Relaxed structures from a DFT study of the etch step *WO + *O → WO2(g) (the W is an adatom, and takes O from the terrace) on W(110) with 8.0 O per nm² on its terrace

They can include metastable forms and reference structures, such as a clean host or a free molecule. Learned potentials proposed many of the starting structures, and made any amorphous part.

A slab (O10W65), relaxed in r2SCAN+rVV10 with the first 32 atoms held:
75
Lattice="10.9511 0 0 -3.6504 10.3248 0 0 0 22.5" pbc="T T F"
W 0.913 1.291 6
W 3.65 1.291 6
W 6.388 1.291 6
W 9.126 1.291 6
W 0 3.872 6
W 2.738 3.872 6
W 5.475 3.872 6
W 8.213 3.872 6
W -0.913 6.453 6
W 1.825 6.453 6
W 4.563 6.453 6
W 7.301 6.453 6
W -1.825 9.034 6
W 0.913 9.034 6
W 3.65 9.034 6
W 6.388 9.034 6
W 0 0 8.235
W 2.738 0 8.235
W 5.476 0 8.235
W 8.213 0 8.235
W -0.913 2.581 8.235
W 1.825 2.581 8.235
W 4.563 2.581 8.235
W 7.301 2.581 8.235
W -1.825 5.162 8.235
W 0.913 5.162 8.235
W 3.65 5.162 8.235
W 6.388 5.162 8.235
W -2.738 7.744 8.235
W 0 7.744 8.235
W 2.738 7.744 8.235
W 5.475 7.744 8.235
W 2.733 3.852 10.439
W 6.408 9.05 10.435
W 0.91 1.289 10.497
W 3.667 1.285 10.489
W 6.405 1.284 10.509
W 9.122 1.293 10.496
W -0.006 3.87 10.487
W 5.484 3.865 10.46
W 8.213 3.873 10.47
W -0.895 6.438 10.506
W 1.857 6.427 10.468
W 4.592 6.428 10.461
W 7.317 6.443 10.457
W -1.803 9.018 10.502
W 0.94 9.006 10.499
W 3.68 9.025 10.493
W 5.605 7.706 12.621
W 0.043 0.002 12.675
W 1.823 2.523 12.669
W 4.516 2.535 12.686
W 7.231 2.553 12.701
W 9.972 2.604 12.746
W 1.001 5.089 12.679
W 3.676 5.119 12.658
W 6.465 5.108 12.737
W -1.822 5.221 12.702
W 0.186 7.668 12.733
W 2.895 7.679 12.725
W -2.688 7.803 12.694
W 1.87 10.226 12.722
W -0.819 10.289 12.713
W 4.68 10.24 12.751
O 0.393 1.642 13.87
O 3.114 1.63 13.907
O 5.844 1.611 13.88
O 8.562 1.614 13.907
O -0.458 4.291 13.871
O -1.34 6.846 13.865
O 0.451 9.313 13.927
O 3.196 9.315 13.927
O -2.296 9.411 13.889
W 4.798 6.324 14.61
O 6.253 5.266 14.768

A slab (O10W65), relaxed in r2SCAN+rVV10 with the first 32 atoms held:
75
Lattice="10.9511 0 0 -3.6504 10.3248 0 0 0 22.5" pbc="T T F"
W 0.913 1.291 6
W 3.65 1.291 6
W 6.388 1.291 6
W 9.126 1.291 6
W 0 3.872 6
W 2.738 3.872 6
W 5.475 3.872 6
W 8.213 3.872 6
W -0.913 6.453 6
W 1.825 6.453 6
W 4.563 6.453 6
W 7.301 6.453 6
W -1.825 9.034 6
W 0.913 9.034 6
W 3.65 9.034 6
W 6.388 9.034 6
W 0 0 8.235
W 2.738 0 8.235
W 5.476 0 8.235
W 8.213 0 8.235
W -0.913 2.581 8.235
W 1.825 2.581 8.235
W 4.563 2.581 8.235
W 7.301 2.581 8.235
W -1.825 5.162 8.235
W 0.913 5.162 8.235
W 3.65 5.162 8.235
W 6.388 5.162 8.235
W -2.738 7.744 8.235
W 0 7.744 8.235
W 2.738 7.744 8.235
W 5.475 7.744 8.235
W 2.737 3.854 10.432
W 0.921 1.291 10.497
W 3.663 1.277 10.487
W 6.398 1.288 10.506
W 9.13 1.301 10.488
W -0.002 3.869 10.484
W 5.479 3.869 10.459
W 8.208 3.876 10.47
W -0.895 6.439 10.502
W 1.858 6.422 10.472
W 4.594 6.435 10.475
W 7.305 6.455 10.466
W -1.797 9.024 10.49
W 0.951 9.005 10.468
W 3.685 9.013 10.504
W 6.411 9.053 10.464
W 1.819 2.526 12.657
W 4.502 2.537 12.688
W 7.236 2.563 12.7
W 9.988 2.576 12.74
W 1.006 5.036 12.684
W 3.654 5.116 12.65
W 6.454 5.116 12.735
W -1.83 5.185 12.698
W 0.15 7.677 12.674
W 5.622 7.723 12.728
W -2.643 7.752 12.673
W -0.772 10.207 12.712
W -3.599 10.297 12.708
W 1.888 10.252 12.687
W 4.653 10.3 12.71
W 2.834 7.711 12.751
O -1.251 6.822 13.841
O 3.114 1.56 13.869
O 5.821 1.595 13.868
O 0.422 1.651 13.881
O 8.549 1.676 13.92
O -0.485 4.268 13.878
O -2.253 9.344 13.886
O 3.182 9.359 13.916
O 5.941 9.397 13.93
W 4.747 6.208 14.635
O 6.205 5.155 14.769

A slab (O10W65), relaxed in r2SCAN+rVV10 with the first 32 atoms held:
75
Lattice="10.9511 0 0 -3.6504 10.3248 0 0 0 22.5" pbc="T T F"
W 0.913 1.291 6
W 3.65 1.291 6
W 6.388 1.291 6
W 9.126 1.291 6
W 0 3.872 6
W 2.738 3.872 6
W 5.475 3.872 6
W 8.213 3.872 6
W -0.913 6.453 6
W 1.825 6.453 6
W 4.563 6.453 6
W 7.301 6.453 6
W -1.825 9.034 6
W 0.913 9.034 6
W 3.65 9.034 6
W 6.388 9.034 6
W 0 0 8.235
W 2.738 0 8.235
W 5.476 0 8.235
W 8.213 0 8.235
W -0.913 2.581 8.235
W 1.825 2.581 8.235
W 4.563 2.581 8.235
W 7.301 2.581 8.235
W -1.825 5.162 8.235
W 0.913 5.162 8.235
W 3.65 5.162 8.235
W 6.388 5.162 8.235
W -2.738 7.744 8.235
W 0 7.744 8.235
W 2.738 7.744 8.235
W 5.475 7.744 8.235
W 2.724 3.848 10.428
W 5.472 3.853 10.443
W 7.306 6.465 10.441
W 0.913 1.287 10.509
W 3.668 1.279 10.492
W 6.409 1.278 10.518
W 9.131 1.294 10.49
W -0.002 3.868 10.492
W 8.224 3.863 10.463
W -0.893 6.438 10.504
W 1.853 6.432 10.494
W 4.588 6.457 10.469
W -1.808 9.029 10.49
W 0.951 9.015 10.464
W 3.694 9.008 10.505
W 6.4 9.04 10.452
W 3.701 5.063 12.612
W 6.488 5.109 12.62
W 0.035 0.01 12.684
W 1.838 2.547 12.678
W 4.522 2.539 12.705
W 7.258 2.584 12.72
W 1.021 5.047 12.749
W -1.82 5.214 12.697
W 0.099 7.721 12.669
W -2.729 7.797 12.665
W -0.755 10.227 12.716
W 1.886 10.242 12.686
W 4.722 10.243 12.711
W 9.995 2.615 12.752
W 2.768 7.669 12.805
W 5.575 7.679 12.77
O -1.365 6.882 13.827
O 0.43 1.638 13.866
O 3.129 1.586 13.896
O 5.856 1.558 13.859
O 8.572 1.631 13.898
O -0.513 4.269 13.916
O 1.328 6.768 13.929
O 3.209 9.337 13.897
O -2.274 9.417 13.871
W 5.047 5.627 14.621
O 5.29 7.434 14.752

A slab (O8W64), relaxed in r2SCAN+rVV10 with the first 32 atoms held:
72
Lattice="10.9511 0 0 -3.6504 10.3248 0 0 0 22.5" pbc="T T F"
W 0.913 1.291 6
W 3.65 1.291 6
W 6.388 1.291 6
W 9.126 1.291 6
W 0 3.872 6
W 2.738 3.872 6
W 5.475 3.872 6
W 8.213 3.872 6
W -0.913 6.453 6
W 1.825 6.453 6
W 4.563 6.453 6
W 7.301 6.453 6
W -1.825 9.034 6
W 0.913 9.034 6
W 3.65 9.034 6
W 6.388 9.034 6
W 0 0 8.235
W 2.738 0 8.235
W 5.476 0 8.235
W 8.213 0 8.235
W -0.913 2.581 8.235
W 1.825 2.581 8.235
W 4.563 2.581 8.235
W 7.301 2.581 8.235
W -1.825 5.162 8.235
W 0.913 5.162 8.235
W 3.65 5.162 8.235
W 6.388 5.162 8.235
W -2.738 7.744 8.235
W 0 7.744 8.235
W 2.738 7.744 8.235
W 5.475 7.744 8.235
W 0.92 1.285 10.508
W 3.67 1.284 10.496
W 6.406 1.286 10.521
W 9.133 1.292 10.487
W -0.001 3.867 10.483
W 2.749 3.868 10.459
W 5.488 3.867 10.458
W 8.221 3.866 10.468
W -0.905 6.441 10.508
W 1.84 6.431 10.458
W 4.562 6.448 10.484
W 7.307 6.444 10.455
W -1.807 9.018 10.496
W 0.945 9.008 10.463
W 3.665 9.019 10.49
W 6.402 9.025 10.464
W 3.667 5.136 12.618
W 6.398 5.144 12.606
W 5.585 7.705 12.614
W 0.054 0.006 12.695
W 1.833 2.543 12.686
W 4.519 2.561 12.711
W 7.243 2.604 12.72
W 9.99 2.598 12.743
W 1.002 5.034 12.674
W 9.085 5.197 12.71
W 0.118 7.67 12.667
W 2.776 7.709 12.722
W -2.738 7.789 12.72
W -0.726 10.215 12.71
W 1.895 10.251 12.687
W 4.746 10.274 12.711
O -1.298 6.854 13.835
O 0.421 1.636 13.877
O 3.129 1.576 13.884
O 5.855 1.571 13.857
O 8.559 1.641 13.904
O -0.494 4.295 13.876
O 3.276 9.3 13.874
O -2.245 9.402 13.881

A slab (O8W64), relaxed in r2SCAN+rVV10 with the first 32 atoms held:
72
Lattice="10.9511 0 0 -3.6504 10.3248 0 0 0 22.5" pbc="T T F"
W 0.913 1.291 6
W 3.65 1.291 6
W 6.388 1.291 6
W 9.126 1.291 6
W 0 3.872 6
W 2.738 3.872 6
W 5.475 3.872 6
W 8.213 3.872 6
W -0.913 6.453 6
W 1.825 6.453 6
W 4.563 6.453 6
W 7.301 6.453 6
W -1.825 9.034 6
W 0.913 9.034 6
W 3.65 9.034 6
W 6.388 9.034 6
W 0 0 8.235
W 2.738 0 8.235
W 5.476 0 8.235
W 8.213 0 8.235
W -0.913 2.581 8.235
W 1.825 2.581 8.235
W 4.563 2.581 8.235
W 7.301 2.581 8.235
W -1.825 5.162 8.235
W 0.913 5.162 8.235
W 3.65 5.162 8.235
W 6.388 5.162 8.235
W -2.738 7.744 8.235
W 0 7.744 8.235
W 2.738 7.744 8.235
W 5.475 7.744 8.235
W 0.928 1.291 10.463
W 3.663 1.287 10.488
W 6.401 1.277 10.46
W 9.129 1.282 10.496
W 0.007 3.862 10.473
W 2.748 3.862 10.503
W 5.496 3.865 10.473
W 8.234 3.86 10.5
W -0.896 6.439 10.456
W 1.836 6.437 10.498
W 4.585 6.437 10.456
W 7.32 6.442 10.482
W -1.812 9.031 10.483
W 0.925 9.03 10.494
W 3.672 9.018 10.464
W 6.399 9.021 10.5
W 6.381 5.193 12.645
W 2.734 0.015 12.742
W 8.195 0.008 12.703
W -0.835 2.483 12.674
W 4.639 2.462 12.655
W 1.806 2.6 12.72
W 7.264 2.578 12.706
W 3.761 5.078 12.682
W -1.802 5.164 12.697
W 0.889 5.161 12.719
W 2.87 7.644 12.656
W -2.57 7.7 12.663
W 0.058 7.723 12.678
W 5.508 7.739 12.706
W 1.9 10.222 12.663
W -3.599 10.31 12.676
O 7.741 4.239 13.838
O 1.439 6.814 13.847
O 5.927 9.37 13.85
O 3.196 1.685 13.887
O 8.667 1.682 13.866
O 2.322 4.255 13.858
O -2.348 9.324 13.894
O 0.491 9.361 13.858

A slab (O8W64), relaxed in r2SCAN+rVV10 with the first 32 atoms held:
72
Lattice="10.9511 0 0 -3.6504 10.3248 0 0 0 22.5" pbc="T T F"
W 0.913 1.291 6
W 3.65 1.291 6
W 6.388 1.291 6
W 9.126 1.291 6
W 0 3.872 6
W 2.738 3.872 6
W 5.475 3.872 6
W 8.213 3.872 6
W -0.913 6.453 6
W 1.825 6.453 6
W 4.563 6.453 6
W 7.301 6.453 6
W -1.825 9.034 6
W 0.913 9.034 6
W 3.65 9.034 6
W 6.388 9.034 6
W 0 0 8.235
W 2.738 0 8.235
W 5.476 0 8.235
W 8.213 0 8.235
W -0.913 2.581 8.235
W 1.825 2.581 8.235
W 4.563 2.581 8.235
W 7.301 2.581 8.235
W -1.825 5.162 8.235
W 0.913 5.162 8.235
W 3.65 5.162 8.235
W 6.388 5.162 8.235
W -2.738 7.744 8.235
W 0 7.744 8.235
W 2.738 7.744 8.235
W 5.475 7.744 8.235
W 5.482 3.859 10.448
W 0.917 1.3 10.499
W 3.655 1.301 10.496
W 6.395 1.287 10.518
W 9.135 1.29 10.498
W -0.01 3.873 10.455
W 2.74 3.872 10.468
W 8.205 3.864 10.467
W -0.912 6.439 10.502
W 1.83 6.442 10.494
W 4.562 6.445 10.488
W 7.315 6.437 10.486
W -1.798 9.04 10.454
W 0.925 9.017 10.471
W 3.658 9.031 10.483
W 6.411 9.02 10.464
W 3.708 5.124 12.616
W 5.534 7.716 12.618
W 1.741 2.597 12.702
W 4.493 2.597 12.705
W 7.223 2.605 12.719
W 9.95 2.605 12.705
W -1.727 5.105 12.704
W 0.97 5.123 12.697
W 6.411 5.125 12.672
W -2.724 7.83 12.691
W -0.054 7.783 12.66
W 4.7 10.23 12.708
W -3.568 10.28 12.657
W -0.795 10.283 12.681
W 1.847 10.27 12.679
W 2.834 7.749 12.78
O 0.357 1.55 13.844
O 6.971 6.749 13.832
O 3.077 1.591 13.865
O 5.82 1.604 13.858
O 8.585 1.608 13.864
O -0.404 6.13 13.866
O 2.369 6.092 13.853
O 3.213 9.405 13.904

A slab (O10W65), relaxed in r2SCAN+rVV10 with the first 32 atoms held:
75
Lattice="10.9511 0 0 -3.6504 10.3248 0 0 0 22.5" pbc="T T F"
W 0.913 1.291 6
W 3.65 1.291 6
W 6.388 1.291 6
W 9.126 1.291 6
W 0 3.872 6
W 2.738 3.872 6
W 5.475 3.872 6
W 8.213 3.872 6
W -0.913 6.453 6
W 1.825 6.453 6
W 4.563 6.453 6
W 7.301 6.453 6
W -1.825 9.034 6
W 0.913 9.034 6
W 3.65 9.034 6
W 6.388 9.034 6
W 0 0 8.235
W 2.738 0 8.235
W 5.476 0 8.235
W 8.213 0 8.235
W -0.913 2.581 8.235
W 1.825 2.581 8.235
W 4.563 2.581 8.235
W 7.301 2.581 8.235
W -1.825 5.162 8.235
W 0.913 5.162 8.235
W 3.65 5.162 8.235
W 6.388 5.162 8.235
W -2.738 7.744 8.235
W 0 7.744 8.235
W 2.738 7.744 8.235
W 5.475 7.744 8.235
W 0.881 1.268 10.441
W 4.567 6.488 10.416
W 3.624 1.311 10.488
W 6.341 1.323 10.508
W 9.102 1.299 10.495
W -0.006 3.874 10.473
W 2.712 3.882 10.474
W 5.455 3.899 10.472
W 8.2 3.888 10.503
W -0.898 6.444 10.471
W 1.81 6.463 10.468
W 7.315 6.461 10.492
W -1.83 9.024 10.468
W 0.906 9.031 10.482
W 6.377 9.036 10.484
W 3.628 9.052 10.503
W 2.709 0.017 12.591
W 3.643 5.262 12.579
W 5.448 7.804 12.646
W 5.368 0.121 12.736
W 8.157 0.078 12.721
W 9.947 2.549 12.669
W 1.704 2.583 12.672
W 7.125 2.64 12.736
W 9.141 5.11 12.715
W 6.312 5.246 12.675
W -2.687 7.693 12.695
W 0.018 7.804 12.68
W 2.765 7.801 12.704
W 7.288 10.286 12.708
W 0.841 5.208 12.842
W 4.458 2.683 12.917
O 1.462 0.872 13.858
O 9.629 0.94 13.893
O 6.827 0.992 13.936
O 8.629 3.494 13.872
O 7.742 6.037 13.858
O 6.917 8.597 13.869
O 1.4 8.743 13.881
O 4.17 8.721 13.88
W 2.684 4.061 14.571
O 4.116 2.817 14.83
O 1.105 5.084 14.797

A slab (O10W65), relaxed in r2SCAN+rVV10 with the first 32 atoms held:
75
Lattice="10.9511 0 0 -3.6504 10.3248 0 0 0 22.5" pbc="T T F"
W 0.913 1.291 6
W 3.65 1.291 6
W 6.388 1.291 6
W 9.126 1.291 6
W 0 3.872 6
W 2.738 3.872 6
W 5.475 3.872 6
W 8.213 3.872 6
W -0.913 6.453 6
W 1.825 6.453 6
W 4.563 6.453 6
W 7.301 6.453 6
W -1.825 9.034 6
W 0.913 9.034 6
W 3.65 9.034 6
W 6.388 9.034 6
W 0 0 8.235
W 2.738 0 8.235
W 5.476 0 8.235
W 8.213 0 8.235
W -0.913 2.581 8.235
W 1.825 2.581 8.235
W 4.563 2.581 8.235
W 7.301 2.581 8.235
W -1.825 5.162 8.235
W 0.913 5.162 8.235
W 3.65 5.162 8.235
W 6.388 5.162 8.235
W -2.738 7.744 8.235
W 0 7.744 8.235
W 2.738 7.744 8.235
W 5.475 7.744 8.235
W 0.886 1.287 10.435
W 4.558 6.484 10.431
W 3.618 1.306 10.478
W 6.343 1.319 10.475
W 9.095 1.307 10.501
W -0.013 3.872 10.466
W 2.74 3.877 10.471
W 5.456 3.89 10.474
W 8.196 3.88 10.498
W -0.909 6.449 10.499
W 1.815 6.459 10.486
W 7.307 6.456 10.477
W -1.829 9.033 10.483
W 0.892 9.048 10.498
W 6.374 9.045 10.499
W 3.625 9.052 10.499
W 1.756 2.587 12.647
W 3.704 5.214 12.608
W 6.35 5.314 12.642
W 2.588 0.013 12.672
W 10.879 0.018 12.666
W 5.342 0.055 12.682
W 8.009 0.116 12.735
W 10.016 2.552 12.707
W 7.198 2.674 12.687
W 0.923 5.175 12.707
W -0.007 7.753 12.745
W 2.75 7.784 12.718
W 5.443 7.804 12.672
W 8.181 7.773 12.711
W 4.55 2.556 12.831
W -1.776 5.153 12.758
O 9.527 0.926 13.861
O 8.628 3.477 13.871
O -0.367 6.085 13.943
O 7.781 6.083 13.891
O -1.336 8.734 13.905
O 6.829 8.724 13.864
O 1.421 8.768 13.885
O 4.146 8.75 13.889
O 2.337 5.7 14.22
W 2.849 3.819 14.584
O 4.312 2.78 14.869

A slab (O10W65), relaxed in r2SCAN+rVV10 with the first 32 atoms held:
75
Lattice="10.9511 0 0 -3.6504 10.3248 0 0 0 22.5" pbc="T T F"
W 0.913 1.291 6
W 3.65 1.291 6
W 6.388 1.291 6
W 9.126 1.291 6
W 0 3.872 6
W 2.738 3.872 6
W 5.475 3.872 6
W 8.213 3.872 6
W -0.913 6.453 6
W 1.825 6.453 6
W 4.563 6.453 6
W 7.301 6.453 6
W -1.825 9.034 6
W 0.913 9.034 6
W 3.65 9.034 6
W 6.388 9.034 6
W 0 0 8.235
W 2.738 0 8.235
W 5.476 0 8.235
W 8.213 0 8.235
W -0.913 2.581 8.235
W 1.825 2.581 8.235
W 4.563 2.581 8.235
W 7.301 2.581 8.235
W -1.825 5.162 8.235
W 0.913 5.162 8.235
W 3.65 5.162 8.235
W 6.388 5.162 8.235
W -2.738 7.744 8.235
W 0 7.744 8.235
W 2.738 7.744 8.235
W 5.475 7.744 8.235
W 4.565 6.479 10.419
W 0.891 1.28 10.457
W 3.622 1.305 10.49
W 6.371 1.296 10.468
W 9.127 1.291 10.493
W 0.024 3.867 10.484
W 2.725 3.865 10.476
W 5.466 3.885 10.458
W 8.22 3.881 10.489
W -0.896 6.44 10.467
W 1.83 6.455 10.506
W 7.308 6.459 10.495
W -1.83 9.03 10.464
W 0.924 9.026 10.511
W 6.372 9.045 10.485
W 3.64 9.054 10.495
W 7.215 2.644 12.635
W 3.74 5.2 12.599
W 5.456 7.773 12.619
W -0.948 10.321 12.606
W 5.399 0.045 12.703
W 9.987 2.545 12.664
W 1.768 2.576 12.734
W -1.78 5.111 12.699
W 6.351 5.231 12.684
W -2.692 7.68 12.694
W -0.058 7.746 12.705
W 2.805 7.691 12.74
W 7.301 10.289 12.714
W 8.129 0.058 12.777
W 4.621 2.595 12.779
W 0.88 5.189 12.79
O 8.644 3.475 13.846
O 0.355 9.41 13.845
O 1.464 0.87 13.904
O 9.584 0.918 13.892
O 7.764 6.041 13.863
O 1.301 6.879 13.917
O 6.85 8.579 13.852
O 3.104 9.414 13.897
O 1.111 3.914 14.47
W 3.012 3.921 14.615
O 4.317 2.647 14.794
